Relaxed point defects in SrKSiTe3 (Cmce)

Each is one defect in a periodic cell, named by the atoms that it adds and removes. Nearby atoms may have rearranged, and its site needn't be the most stable one. Unless it was free, the lattice is the bulk crystal's, which may come from another functional.

One Sr vacancy (K8Si8Sr7Te24, charge -2), relaxed in r2SCAN:
47
Lattice="-12.8298 0 0 -6.4149 -7.7574 9.1657 -6.4149 7.7574 9.1657" pbc="T T T"
Te -6.475 -0.872 1.686
Sr -3.233 -0.411 2.255
Te -12.843 -0.885 2.886
Si -6.474 -1.056 4.188
Te -4.296 2.224 4.237
Te -8.487 2.401 4.443
Te -4.297 -2.178 4.94
Te -8.483 -2.289 5.033
Si -6.427 1.118 5.052
K -12.778 -2.976 5.854
K -6.367 4.784 5.952
Te -12.801 0.817 6.207
Sr -9.567 0.314 6.794
Sr -16.027 0.381 6.823
Te -6.354 0.853 7.595
K -6.421 -2.968 7.792
K -12.822 4.784 7.88
Si -6.395 -6.636 8.691
Si -12.817 1.045 8.73
Te -17.182 5.469 8.736
Te -8.538 5.591 8.744
Te -10.729 -2.29 8.848
Te -14.94 -2.25 8.788
Te -17.172 -5.361 9.342
Te -8.535 -5.523 9.468
Te -14.926 2.215 9.477
Te -10.698 2.19 9.484
Si -19.201 6.702 9.549
Si -12.829 -1.119 9.576
K -13.104 -4.931 10.587
K -19.282 3.172 10.553
Te -19.28 -0.882 10.798
Sr -16.066 -0.387 11.418
Sr -9.649 -0.407 11.479
Te -12.867 -0.878 12.1
K -19.017 -4.934 12.325
K -12.844 3.164 12.347
Si -19.266 -1.117 13.322
Te -17.164 2.215 13.375
Te -21.385 2.194 13.454
Te -21.349 -2.287 14.101
Te -17.137 -2.24 14.068
Si -19.26 1.046 14.171
Te -12.83 0.868 15.31
Sr -16.009 0.4 16.02
Sr -22.471 0.321 16.163
Te -19.222 0.832 16.696

One Sr vacancy (K8Si8Sr7Te24, charge -1, atomic moments summing to 0.6 μB), relaxed in r2SCAN:
47
Lattice="-12.8298 0 0 -6.4149 -7.7574 9.1657 -6.4149 7.7574 9.1657" pbc="T T T"
Te -6.49 -0.877 1.686
Sr -3.223 -0.428 2.253
Te -12.796 -0.898 2.881
Si -6.466 -1.054 4.19
Te -4.305 2.226 4.213
Te -8.498 2.377 4.44
Te -4.308 -2.185 4.94
Te -8.484 -2.277 5.029
Si -6.424 1.119 5.041
K -12.783 -2.992 5.878
K -6.365 4.791 5.924
Te -12.803 0.832 6.195
Sr -9.593 0.316 6.825
Sr -16.023 0.401 6.822
Te -6.368 0.867 7.585
K -6.413 -2.987 7.806
K -12.802 4.763 7.856
Si -6.398 -6.63 8.704
Si -12.821 1.051 8.726
Te -8.531 5.578 8.736
Te -14.947 -2.242 8.769
Te -17.176 5.491 8.762
Te -10.738 -2.293 8.857
Te -17.158 -5.398 9.382
Te -8.534 -5.526 9.478
Te -14.931 2.22 9.472
Te -10.702 2.187 9.495
Si -19.224 6.708 9.543
Si -12.839 -1.113 9.573
K -13.094 -4.886 10.573
K -19.301 3.135 10.561
Te -19.288 -0.891 10.794
Sr -16.071 -0.388 11.403
Sr -9.656 -0.414 11.489
Te -12.879 -0.89 12.104
K -19.037 -4.901 12.345
K -12.845 3.126 12.339
Si -19.261 -1.111 13.326
Te -17.161 2.217 13.366
Te -21.383 2.198 13.455
Te -21.342 -2.286 14.112
Te -17.129 -2.238 14.056
Si -19.256 1.054 14.171
Te -12.808 0.882 15.326
Sr -16.01 0.405 16.002
Sr -22.441 0.345 16.15
Te -19.212 0.838 16.702

One Si vacancy (K8Si7Sr8Te24, charge +2), loosely relaxed in r2SCAN:
47
Lattice="-12.8298 0 0 -6.4149 -7.7574 9.1657 -6.4149 7.7574 9.1657" pbc="T T T"
Te -6.437 -0.843 1.68
Sr -3.209 -0.334 2.258
Sr -9.652 -0.454 2.376
Te -12.885 -1.102 3.016
Si -6.373 -1.053 4.208
Te -8.513 2.242 4.248
Te -4.302 2.296 4.193
Te -4.245 -2.208 4.895
Te -8.466 -2.273 4.976
Si -6.385 1.128 5.018
Te -12.744 0.584 5.845
K -6.394 4.745 5.981
K -12.822 -3.181 6.072
Sr -9.492 0.289 6.736
Sr -15.998 0.447 6.756
Te -6.373 0.914 7.558
K -6.255 -3.068 7.807
K -12.537 5.06 7.882
Te -12.604 1.373 8.591
Si -6.331 -6.682 8.823
Te -14.896 -2.104 8.837
Te -8.559 5.548 8.781
Te -10.657 -2.049 8.925
Te -17.13 5.454 8.896
Te -15.036 2.572 9.261
Te -8.441 -5.499 9.527
Te -17.048 -5.575 9.643
Si -12.812 -1.004 9.628
Si -19.261 6.634 9.612
K -12.892 -4.769 10.54
K -19.359 3.047 10.595
Te -19.287 -0.965 10.865
Sr -16.124 -0.267 11.409
Sr -9.551 -0.704 11.817
Te -12.857 -0.503 12.083
K -19.161 -4.6 12.337
K -12.918 3.118 12.448
Te -17.134 2.295 13.324
Si -19.149 -1.111 13.408
Te -21.408 2.121 13.438
Te -16.97 -2.17 14.077
Si -19.204 1.091 14.146
Te -21.168 -2.329 14.361
Te -12.663 0.9 15.454
Sr -15.903 0.494 15.982
Sr -22.323 0.361 16.202
Te -19.108 0.989 16.684

One Si vacancy (K8Si7Sr8Te24, charge -2), loosely relaxed in r2SCAN:
47
Lattice="-12.8298 0 0 -6.4149 -7.7574 9.1657 -6.4149 7.7574 9.1657" pbc="T T T"
Te -6.453 -0.979 1.607
Sr -9.642 -0.413 2.344
Sr -3.24 -0.409 2.265
Te -12.862 -0.951 2.876
Si -6.421 -1.099 4.142
Te -8.509 2.237 4.208
Te -4.316 2.23 4.169
Te -4.299 -2.222 4.911
Te -8.52 -2.228 4.967
Si -6.409 1.074 4.974
K -6.391 4.771 5.857
K -12.817 -2.902 5.997
Te -12.805 0.797 6.038
Sr -15.876 0.454 6.869
Sr -9.752 0.462 6.919
Te -6.39 0.884 7.491
K -12.818 4.057 7.687
K -6.375 -2.975 7.83
Te -8.551 5.488 8.736
Si -6.413 -6.709 8.759
Te -14.791 -1.963 8.784
Te -10.883 -1.947 8.823
Te -17.104 5.481 8.787
Te -8.539 -5.551 9.511
Si -12.844 -0.128 9.531
Si -19.249 6.603 9.531
Te -17.128 -5.563 9.562
Te -14.783 1.865 9.618
Te -10.875 1.871 9.653
K -12.852 -4.371 10.537
K -19.265 2.956 10.506
Te -19.271 -0.906 10.862
Sr -16.02 -0.488 11.441
Sr -9.674 -0.474 11.493
Te -12.848 -0.732 12.147
K -12.846 3.017 12.348
K -19.272 -4.839 12.449
Si -19.254 -1.091 13.391
Te -21.354 2.216 13.442
Te -17.135 2.213 13.398
Te -17.148 -2.26 14.134
Te -21.35 -2.261 14.172
Si -19.239 1.092 14.21
Te -12.798 0.875 15.401
Sr -16.03 0.373 16.01
Sr -22.413 0.369 16.075
Te -19.213 0.929 16.739

One Si vacancy (K8Si7Sr8Te24, charge -4), relaxed in r2SCAN:
47
Lattice="-12.8298 0 0 -6.4149 -7.7574 9.1657 -6.4149 7.7574 9.1657" pbc="T T T"
Te -6.456 -0.996 1.567
Sr -3.246 -0.416 2.246
Sr -9.64 -0.406 2.334
Te -12.867 -0.859 2.889
Si -6.422 -1.157 4.093
Te -8.507 2.203 4.23
Te -4.31 2.185 4.183
Te -8.519 -2.262 4.922
Te -4.305 -2.262 4.865
Si -6.408 1.008 4.949
K -6.373 4.808 5.85
K -12.819 -2.92 6.061
Te -12.8 0.742 6.11
Sr -15.879 0.449 7.002
Sr -9.738 0.45 7.045
Te -6.386 0.779 7.454
K -6.371 -2.955 7.815
K -12.817 3.86 7.836
Te -14.986 -2.156 8.724
Te -8.522 5.557 8.73
Si -6.414 -6.63 8.765
Te -10.679 -2.153 8.757
Te -17.134 5.542 8.801
Si -12.832 -0.294 9.235
Te -8.549 -5.497 9.518
Si -19.25 6.698 9.527
Te -17.122 -5.504 9.576
Te -15.293 2.186 9.646
Te -10.362 2.182 9.681
K -19.292 2.862 10.423
K -12.845 -4.165 10.601
Te -19.272 -0.941 10.908
Sr -15.958 -0.428 11.355
Sr -9.739 -0.427 11.401
K -12.839 2.869 12.08
Te -12.856 -0.845 12.177
K -19.284 -4.818 12.486
Si -19.253 -1.092 13.432
Te -17.173 2.21 13.439
Te -21.332 2.209 13.497
Te -21.356 -2.25 14.207
Te -17.145 -2.255 14.168
Si -19.242 1.08 14.288
Te -12.795 0.962 15.404
Sr -16.026 0.397 16.012
Sr -22.415 0.392 16.096
Te -19.208 0.914 16.818

One Si vacancy (K8Si7Sr8Te24, charge +1, atomic moments summing to 0.6 μB), loosely relaxed in r2SCAN:
47
Lattice="-12.8298 0 0 -6.4149 -7.7574 9.1657 -6.4149 7.7574 9.1657" pbc="T T T"
Te -6.438 -0.805 1.702
Sr -3.23 -0.271 2.292
Sr -9.671 -0.481 2.395
Te -12.915 -1.158 2.947
Si -6.344 -1.05 4.229
Te -4.329 2.346 4.246
Te -8.536 2.211 4.334
Te -4.188 -2.148 4.919
Te -8.416 -2.308 4.977
Si -6.386 1.121 5.059
Te -12.635 0.544 5.694
K -6.468 4.83 5.901
K -12.887 -3.19 6.037
Sr -9.484 0.18 6.842
Sr -15.871 0.604 6.876
Te -6.329 0.869 7.584
K -6.185 -3.043 7.795
K -12.732 4.956 7.962
Te -12.301 1.369 8.423
Si -6.406 -6.635 8.808
Te -14.82 -2.026 8.837
Te -17.195 5.491 8.834
Te -8.608 5.586 8.791
Te -10.662 -2.301 8.951
Te -8.486 -5.421 9.549
Si -12.681 -0.935 9.547
Te -17.085 -5.591 9.629
Te -15.192 2.482 9.555
Si -19.289 6.676 9.553
K -19.241 3.02 10.53
K -12.959 -4.746 10.559
Te -19.219 -1.005 10.871
Sr -16.045 -0.208 11.426
Sr -9.5 -0.786 11.715
Te -12.745 -0.485 12.031
K -19.127 -4.629 12.378
K -12.864 3.154 12.353
Si -19.15 -1.125 13.413
Te -21.419 2.094 13.358
Te -17.181 2.305 13.394
Te -16.991 -2.176 14.139
Si -19.244 1.072 14.155
Te -21.188 -2.363 14.315
Te -12.764 0.973 15.439
Sr -15.995 0.518 16.037
Sr -22.415 0.357 16.121
Te -19.221 0.983 16.697

One Si vacancy (K8Si7Sr8Te24, charge -1, atomic moments summing to 0.6 μB), loosely relaxed in r2SCAN:
47
Lattice="-12.8298 0 0 -6.4149 -7.7574 9.1657 -6.4149 7.7574 9.1657" pbc="T T T"
Te -6.469 -0.953 1.6
Sr -3.263 -0.37 2.265
Sr -9.645 -0.381 2.376
Te -12.883 -0.921 3.006
Si -6.426 -1.111 4.135
Te -8.513 2.24 4.24
Te -4.323 2.235 4.184
Te -4.303 -2.26 4.869
Te -8.523 -2.253 4.954
Si -6.412 1.062 4.975
Te -12.814 0.853 5.851
K -6.375 4.739 5.935
K -12.813 -3.041 6.044
Sr -15.949 0.35 6.804
Sr -9.69 0.382 6.887
Te -6.388 0.846 7.494
K -6.359 -2.989 7.804
K -12.778 4.301 7.761
Si -6.402 -6.66 8.791
Te -14.78 -2.004 8.791
Te -10.901 -1.984 8.832
Te -8.525 5.518 8.824
Te -17.128 5.499 8.903
Te -14.715 1.794 9.435
Te -8.542 -5.518 9.5
Te -10.895 1.816 9.53
Te -17.115 -5.53 9.584
Si -12.832 -0.233 9.62
Si -19.247 6.674 9.601
K -12.868 -4.45 10.529
K -19.322 2.917 10.51
Te -19.282 -0.945 10.866
Sr -16.04 -0.473 11.408
Sr -9.672 -0.468 11.498
Te -12.87 -0.687 12.193
K -19.292 -4.642 12.331
K -12.862 3.022 12.258
Si -19.248 -1.095 13.399
Te -17.131 2.208 13.367
Te -21.364 2.206 13.451
Te -17.127 -2.251 14.129
Te -21.352 -2.248 14.196
Si -19.233 1.09 14.196
Te -12.773 0.881 15.434
Sr -16.007 0.386 15.998
Sr -22.398 0.376 16.113
Te -19.188 0.928 16.728

One Si vacancy (K8Si7Sr8Te24, charge -3, atomic moments summing to 0.6 μB), relaxed in r2SCAN:
47
Lattice="-12.8298 0 0 -6.4149 -7.7574 9.1657 -6.4149 7.7574 9.1657" pbc="T T T"
Te -6.502 -0.941 1.581
Sr -3.286 -0.389 2.199
Sr -9.675 -0.415 2.408
Te -12.921 -0.92 2.921
Si -6.424 -1.119 4.111
Te -4.315 2.217 4.164
Te -8.515 2.223 4.275
Te -4.294 -2.236 4.834
Te -8.498 -2.252 4.974
Si -6.402 1.044 4.975
K -6.342 4.853 5.811
K -12.787 -2.982 6.09
Te -12.755 0.674 6.219
Sr -15.889 0.415 6.889
Sr -9.666 0.401 7.039
Te -6.343 0.831 7.489
K -12.753 4.072 7.743
K -6.285 -2.965 7.845
Te -14.945 -2.072 8.697
Te -8.541 5.534 8.714
Si -6.397 -6.684 8.78
Te -10.732 -2.087 8.791
Te -17.124 5.478 8.873
Si -12.847 -0.049 9.201
Te -8.531 -5.52 9.477
Te -17.12 -5.557 9.624
Te -14.906 2.002 9.557
Si -19.258 6.642 9.564
Te -10.661 2.029 9.655
K -19.48 2.9 10.481
K -12.889 -4.166 10.6
Te -19.318 -0.916 10.873
Sr -16.003 -0.461 11.326
Sr -9.774 -0.472 11.457
Te -12.905 -0.744 12.128
K -12.846 2.933 12.244
K -19.316 -4.873 12.522
Te -17.171 2.208 13.346
Si -19.263 -1.09 13.392
Te -21.372 2.191 13.517
Te -17.148 -2.26 14.101
Te -21.348 -2.261 14.206
Si -19.238 1.083 14.233
Te -12.739 0.884 15.42
Sr -15.987 0.395 15.938
Sr -22.372 0.352 16.154
Te -19.154 0.924 16.763

One Te vacancy (K8Si8Sr8Te23, charge +2), loosely relaxed in r2SCAN:
47
Lattice="-12.8298 0 0 -6.4149 -7.7574 9.1657 -6.4149 7.7574 9.1657" pbc="T T T"
Te -6.454 -0.821 1.67
Sr -3.23 -0.308 2.265
Sr -9.65 -0.303 2.351
Te -12.864 -0.734 3.098
Si -6.42 -1.031 4.195
Te -8.534 2.305 4.344
Te -4.306 2.309 4.265
Te -4.288 -2.191 4.903
Te -8.54 -2.174 4.981
Si -6.406 1.134 5.035
K -12.785 -3.33 5.89
K -6.38 4.695 6.16
Sr -16.089 0.379 6.81
Sr -9.49 0.385 6.929
Te -6.357 0.908 7.586
K -6.383 -3.118 7.704
K -12.787 4.889 7.852
Te -14.965 -2.294 8.636
Si -6.406 -6.698 8.715
Te -10.684 -2.299 8.708
Te -8.512 5.524 8.927
Te -17.134 5.521 8.99
Si -12.832 -1.224 9.268
Te -17.112 -5.525 9.436
Te -8.539 -5.523 9.388
Te -14.961 2.29 9.397
Te -10.713 2.287 9.476
Si -12.842 1.039 9.577
Si -19.245 6.706 9.71
K -12.88 -4.845 10.504
K -19.272 3.049 10.594
Te -19.296 -1.006 10.75
Sr -16.166 -0.429 11.37
Sr -9.567 -0.424 11.475
Te -12.873 -0.544 11.836
K -19.271 -4.592 12.084
K -12.896 3.223 12.476
Si -19.255 -1.17 13.303
Te -17.117 2.145 13.32
Te -21.371 2.156 13.384
Te -17.13 -2.319 14.031
Te -21.354 -2.326 14.1
Si -19.239 1.008 14.106
Te -12.794 0.758 15.348
Sr -16.009 0.311 15.98
Sr -22.427 0.309 16.056
Te -19.208 0.843 16.641

One Te vacancy (K8Si8Sr8Te23, charge -2), relaxed in r2SCAN:
47
Lattice="-12.8298 0 0 -6.4149 -7.7574 9.1657 -6.4149 7.7574 9.1657" pbc="T T T"
Te -6.448 -0.666 1.631
Sr -3.212 -0.379 2.297
Sr -9.665 -0.428 2.361
Te -12.864 -1.038 2.948
K -12.854 2.785 3.386
Si -6.433 -0.773 4.229
Te -9.273 2.04 4.348
Te -3.607 2.086 4.298
Te -8.452 -2.208 4.939
Te -4.381 -2.179 4.89
Si -6.45 1.53 4.895
K -6.362 4.599 5.973
K -12.809 -3.202 6.072
Sr -16.045 0.336 6.883
Sr -9.597 0.302 6.953
Te -6.402 0.956 7.471
K -6.374 -3.012 7.777
K -12.766 4.782 7.933
Si -12.816 0.935 8.376
Si -6.399 -6.715 8.7
Te -14.939 -2.311 8.81
Te -17.13 5.496 8.809
Te -8.543 5.529 8.754
Te -10.734 -2.334 8.875
Te -8.489 -5.532 9.42
Te -14.881 2.143 9.42
Te -17.151 -5.552 9.484
Te -10.762 2.113 9.489
Si -12.839 -1.064 9.551
Si -19.251 6.637 9.572
K -19.314 2.986 10.445
Te -19.283 -0.821 10.781
K -12.848 -4.644 11.014
Sr -16.04 -0.38 11.373
Sr -9.671 -0.412 11.469
Te -12.87 -0.955 12.121
K -12.847 3.076 12.327
Si -19.242 -1.013 13.318
Te -17.113 2.28 13.314
Te -21.384 2.27 13.382
Te -17.144 -2.16 14.069
Si -19.234 1.155 14.12
Te -21.31 -2.168 14.158
Te -12.778 0.782 15.329
Sr -16.003 0.415 15.971
Sr -22.41 0.403 16.066
Te -19.196 1.011 16.656

One Te vacancy (K8Si8Sr8Te23, charge +1, atomic moments summing to 0.5 μB), loosely relaxed in r2SCAN:
47
Lattice="-12.8298 0 0 -6.4149 -7.7574 9.1657 -6.4149 7.7574 9.1657" pbc="T T T"
Te -6.477 -0.753 1.619
Sr -3.254 -0.286 2.256
Sr -9.661 -0.277 2.386
Te -12.89 -0.709 3.165
Si -6.426 -1.009 4.142
Te -4.318 2.346 4.214
Te -8.521 2.345 4.327
Te -4.311 -2.175 4.855
Te -8.526 -2.143 4.96
Si -6.4 1.151 4.997
K -12.771 -3.291 5.848
K -6.359 4.706 6.19
Sr -16.049 0.405 6.749
Sr -9.49 0.425 6.919
Te -6.332 0.923 7.544
K -6.361 -3.089 7.732
K -12.769 4.823 7.872
Te -15.068 -2.26 8.43
Te -10.558 -2.261 8.52
Si -6.406 -6.713 8.8
Te -8.518 5.514 8.969
Te -17.135 5.504 9.071
Si -12.825 -1.468 9.333
Te -8.546 -5.533 9.422
Te -14.907 2.191 9.358
Te -17.11 -5.534 9.504
Te -10.757 2.197 9.476
Si -12.841 0.818 9.693
Si -19.253 6.693 9.776
K -12.9 -4.725 10.444
K -19.3 2.966 10.588
Te -19.308 -0.977 10.769
Sr -16.108 -0.474 11.287
Sr -9.644 -0.469 11.432
K -19.293 -4.573 12.094
Te -12.895 -0.289 12.087
K -12.912 3.244 12.402
Si -19.256 -1.156 13.312
Te -17.108 2.114 13.297
Te -21.386 2.125 13.392
Te -17.13 -2.316 14.019
Te -21.352 -2.318 14.116
Si -19.236 1.018 14.114
Te -12.776 0.766 15.439
Sr -15.986 0.313 15.966
Sr -22.416 0.312 16.097
Te -19.183 0.844 16.644

One interstitial K atom (K9Si8Sr8Te24, charge +1), relaxed in r2SCAN:
49
Lattice="-12.8298 0 0 -6.4149 -7.7574 9.1657 -6.4149 7.7574 9.1657" pbc="T T T"
Te -6.577 -0.864 1.601
Sr -3.299 -0.533 2.024
Sr -9.716 -0.431 2.401
Te -12.954 -0.943 2.868
K -12.224 2.667 3.574
Si -6.488 -1.122 4.126
Te -4.302 2.069 4.107
Te -8.52 2.259 4.343
Te -4.37 -2.333 4.728
Te -8.595 -2.197 5.024
Si -6.425 1.026 4.997
K -6.095 4.71 5.904
K -12.466 -3.045 6.033
Te -12.722 0.665 6.246
Sr -15.956 0.214 6.663
Sr -9.525 0.441 7.07
Te -6.274 0.838 7.513
K -6.316 -3.093 7.667
K -12.829 4.829 7.799
Te -8.423 5.48 8.574
Si -6.336 -6.7 8.665
Te -14.916 -2.287 8.733
Si -12.894 1.089 8.742
Te -17.028 5.586 8.846
Te -8.586 -5.706 9.145
Te -10.709 -2.099 9.055
Te -15.071 2.219 9.259
Te -10.871 2.393 9.534
Si -19.206 6.649 9.497
Te -17.189 -5.466 9.654
Si -12.914 -1.046 9.654
K -13.045 -4.784 10.513
K -19.278 3.121 10.517
Te -19.591 -0.793 10.806
Sr -16.26 -0.407 11.197
K -8.904 -3.518 11.493
Sr -9.89 0.12 11.759
Te -13.072 -0.805 12.166
K -13.239 3.086 12.276
Te -17.069 2.219 13.186
Si -19.356 -0.977 13.326
Te -21.244 2.497 13.588
Te -17.241 -2.212 13.927
Si -19.163 1.189 14.146
Te -21.452 -1.946 14.358
Te -12.556 0.955 15.309
Sr -15.818 0.282 15.665
Sr -22.241 0.643 16.277
Te -18.943 0.965 16.66

One interstitial Sr atom (K8Si8Sr9Te24, charge +2), relaxed in r2SCAN:
49
Lattice="-12.8298 0 0 -6.4149 -7.7574 9.1657 -6.4149 7.7574 9.1657" pbc="T T T"
Te -6.564 -0.886 1.605
Sr -3.29 -0.56 2.037
Sr -9.698 -0.462 2.412
Te -12.939 -0.941 2.882
K -12.165 2.642 3.57
Si -6.458 -1.114 4.128
Te -4.292 2.07 4.071
Te -8.516 2.281 4.328
Te -4.333 -2.309 4.737
Si -6.441 1.042 4.996
Te -8.561 -2.171 5.059
K -6.149 4.701 5.937
K -12.46 -3.051 6.003
Te -12.689 0.65 6.255
Sr -15.916 0.228 6.667
Sr -9.482 0.486 7.057
Te -6.224 0.904 7.505
K -6.234 -3.105 7.634
K -12.866 4.814 7.8
Te -8.417 5.531 8.576
Si -6.271 -6.674 8.703
Te -14.887 -2.276 8.732
Si -12.875 1.103 8.742
Te -17.032 5.581 8.844
Te -10.705 -2.086 9.041
Te -8.524 -5.66 9.248
Te -15.064 2.2 9.281
Te -10.861 2.444 9.498
Si -19.192 6.668 9.514
Te -17.107 -5.468 9.661
Si -12.913 -1.023 9.681
K -13.194 -4.88 10.435
K -19.283 3.171 10.514
Te -19.665 -0.999 10.809
Sr -16.259 -0.459 11.205
Sr -9.14 -3.46 11.453
Sr -9.913 0.266 11.739
Te -13.043 -0.789 12.19
K -13.258 3.131 12.257
Te -17.096 2.167 13.153
Si -19.358 -1.041 13.329
Te -21.242 2.499 13.602
Te -17.231 -2.226 13.957
Si -19.185 1.146 14.123
Te -21.483 -2.036 14.301
Te -12.586 1.02 15.346
Sr -15.836 0.317 15.698
Sr -22.267 0.593 16.255
Te -18.975 0.887 16.636

One interstitial Si atom (K8Si9Sr8Te24, charge +2), relaxed in r2SCAN:
49
Lattice="-12.8298 0 0 -6.4149 -7.7574 9.1657 -6.4149 7.7574 9.1657" pbc="T T T"
Te -6.454 -0.769 1.576
Sr -3.237 -0.275 2.189
Sr -9.623 -0.233 2.358
Te -12.844 -0.758 2.947
Si -6.386 -1.075 4.097
Te -4.318 2.286 4.227
Te -8.551 2.225 4.454
Te -8.487 -2.288 4.839
Te -4.235 -2.21 4.773
Si -6.388 1.063 5.033
K -12.735 -3.048 6.006
K -6.369 4.645 6.106
Te -12.629 0.838 6.298
Sr -15.924 0.395 6.728
Sr -9.471 0.146 6.955
K -6.301 -3.079 7.585
Te -6.267 0.82 7.575
K -12.586 4.693 7.868
Si -6.403 -6.548 8.729
Te -15.047 -2.265 8.703
Si -12.834 0.898 8.798
Te -8.469 5.568 8.815
Te -17.039 5.755 8.8
Te -10.827 -2.436 8.948
Te -8.545 -5.42 9.403
Te -14.823 2.255 9.473
Te -17.167 -5.372 9.569
Si -12.943 -1.252 9.631
Si -19.227 6.81 9.561
Te -10.524 1.918 9.686
Si -8.038 1.546 10.629
K -13.075 -4.755 10.678
K -18.632 3.737 10.826
Te -19.671 -0.896 10.854
Sr -16.245 -0.37 11.228
Sr -10.018 -1.069 11.809
Te -13.183 -1.032 12.157
K -19.368 -4.832 12.428
K -12.832 3.006 12.398
Te -21.353 2.104 13.198
Te -17.069 2.149 13.341
Si -19.356 -1.135 13.43
Te -17.183 -2.266 13.892
Si -19.182 1.07 14.133
Te -21.341 -2.277 14.438
Te -12.749 0.944 15.361
Sr -15.956 0.35 15.979
Sr -22.42 0.522 16.174
Te -19.206 1.095 16.632

One interstitial Si atom (K8Si9Sr8Te24, charge +4), loosely relaxed in r2SCAN:
49
Lattice="-12.8298 0 0 -6.4149 -7.7574 9.1657 -6.4149 7.7574 9.1657" pbc="T T T"
Te -6.369 -0.885 1.614
Sr -9.625 -0.478 2.107
Sr -3.192 -0.371 2.308
Te -12.823 -0.874 2.942
Te -8.568 2.32 3.939
Si -6.473 -1.154 4.121
Te -4.446 2.269 4.608
Te -8.589 -2.354 4.775
Si -6.609 1.062 4.826
Te -4.343 -2.171 4.98
K -12.725 -3.023 5.829
K -6.546 4.8 6.004
Sr -9.756 0.378 6.178
Te -12.85 0.955 6.204
Sr -15.986 0.288 6.954
K -6.466 -3.299 7.587
Te -6.677 0.841 7.557
K -12.61 4.838 7.814
Si -12.649 1.067 8.698
Si -6.414 -6.669 8.758
Te -14.63 -2.3 8.757
Te -17.196 5.445 8.773
Te -8.592 5.576 8.804
Te -10.257 -1.974 8.889
Si -8.584 -0.002 9.172
Te -8.571 -5.547 9.463
Te -10.242 1.978 9.458
Te -14.635 2.325 9.537
Te -17.176 -5.475 9.588
Si -12.649 -1.047 9.627
Si -19.263 6.665 9.562
K -12.699 -4.843 10.505
K -19.361 3.3 10.75
Te -19.535 -0.875 10.795
Sr -16.003 -0.279 11.329
Te -12.875 -0.913 12.121
Sr -9.767 -0.389 12.186
K -19.394 -4.802 12.312
K -12.761 3.014 12.5
Te -17.186 2.172 13.303
Si -19.433 -1.074 13.519
Te -21.423 2.336 13.599
Te -17.262 -2.271 13.694
Si -19.292 1.145 14.211
Te -21.38 -2.346 14.414
Te -12.746 0.867 15.38
Sr -15.968 0.403 15.956
Sr -22.404 0.435 16.274
Te -19.136 0.872 16.716

One interstitial Si atom (K8Si9Sr8Te24, charge -2), relaxed in r2SCAN:
49
Lattice="-12.8298 0 0 -6.4149 -7.7574 9.1657 -6.4149 7.7574 9.1657" pbc="T T T"
Te -6.628 -0.919 1.695
Sr -3.388 -0.516 2.171
Sr -9.925 -0.051 2.23
Te -13.075 -1.1 2.958
K -13.384 2.715 3.425
Si -6.524 -1.065 4.203
Te -4.334 2.207 4.201
Te -8.556 2.317 4.35
Te -8.661 -2.152 4.969
Te -4.396 -2.219 4.952
Si -6.461 1.111 5.035
K -6.44 4.75 5.985
K -12.994 -3.189 6.13
Te -12.797 0.789 6.248
Sr -16.053 0.435 6.822
Sr -9.595 0.41 6.937
Te -6.385 0.965 7.568
K -12.613 4.809 7.742
K -6.516 -3.113 7.821
Te -8.647 5.503 8.681
Te -15.045 -2.011 8.849
Si -12.855 1.159 8.757
Te -10.805 -2.171 8.885
Te -17.284 5.528 8.873
Si -6.414 -6.445 8.99
Te -15.599 -5.712 9.103
Te -14.952 2.395 9.401
Te -8.803 -5.638 9.525
Te -10.737 2.289 9.541
Si -12.906 -0.973 9.646
Si -19.403 6.784 9.551
Si -17.835 -5.055 10.124
K -12.768 -4.674 10.608
K -19.386 3.175 10.594
Te -19.344 -0.734 10.683
Sr -16.14 -0.239 11.381
Sr -9.682 -0.339 11.48
Te -12.92 -0.716 12.181
K -12.971 3.079 12.437
Si -19.235 -1.105 13.18
Te -21.375 2.173 13.446
Te -17.159 2.287 13.354
Te -17.118 -2.243 13.903
Te -21.316 -2.311 13.989
Si -19.218 1.02 14.108
Te -12.736 1.021 15.502
Sr -22.448 0.105 15.934
Sr -15.895 0.381 15.933
Te -19.089 0.68 16.589

One interstitial Si atom (K8Si9Sr8Te24, charge +1, atomic moments summing to 0.4 μB), loosely relaxed in r2SCAN:
49
Lattice="-12.8298 0 0 -6.4149 -7.7574 9.1657 -6.4149 7.7574 9.1657" pbc="T T T"
Te -6.476 -0.812 1.581
Sr -3.244 -0.373 2.23
Sr -9.628 -0.171 2.344
Te -12.829 -0.756 2.947
Si -6.439 -1.099 4.102
Te -4.291 2.213 4.241
Te -8.516 2.261 4.419
Te -4.323 -2.294 4.798
Te -8.585 -2.193 4.876
Si -6.395 1.039 5.021
K -12.732 -3.048 6
K -6.293 4.658 6.072
Te -12.765 0.83 6.264
Sr -15.992 0.289 6.777
Sr -9.568 0.355 7.043
K -6.447 -3.072 7.608
Te -6.312 0.814 7.56
K -12.8 4.631 7.883
Si -6.436 -6.567 8.734
Te -15.006 -2.314 8.752
Si -12.92 1.03 8.787
Te -8.422 5.484 8.848
Te -17.009 5.808 8.776
Te -10.798 -2.313 8.871
Te -8.588 -5.483 9.454
Te -17.205 -5.361 9.54
Te -15.068 2.166 9.451
Si -12.931 -1.153 9.589
Si -19.214 6.789 9.564
Te -10.819 2.121 9.665
Si -7.712 1.327 10.495
K -12.942 -4.699 10.672
Te -19.395 -1.094 10.9
K -18.474 3.724 10.896
Sr -16.144 -0.466 11.358
Sr -9.885 -0.716 11.594
Te -13.044 -1.025 12.139
K -13.02 3.012 12.355
K -19.405 -4.806 12.45
Te -21.177 2.102 13.059
Te -16.948 2.107 13.443
Si -19.261 -1.171 13.468
Te -17.15 -2.344 14.097
Si -19.107 1.052 14.132
Te -21.381 -2.202 14.319
Te -12.8 0.955 15.365
Sr -15.975 0.272 16.069
Sr -22.431 0.584 16.066
Te -19.223 1.088 16.639
